Relaxed crystal structures

TiCrAs (P-62m), relaxed in r2SCAN:
{"group": "P-62m", "cell": {"a": 6.491, "c": 3.683}, "sites": [["Ti", "3f", 0.415, 0, 0], ["Cr", "3g", 0.7517, 0, 0.5], ["As", "1a", 0, 0, 0], ["As", "2d", "1/3", "2/3", 0.5]]}
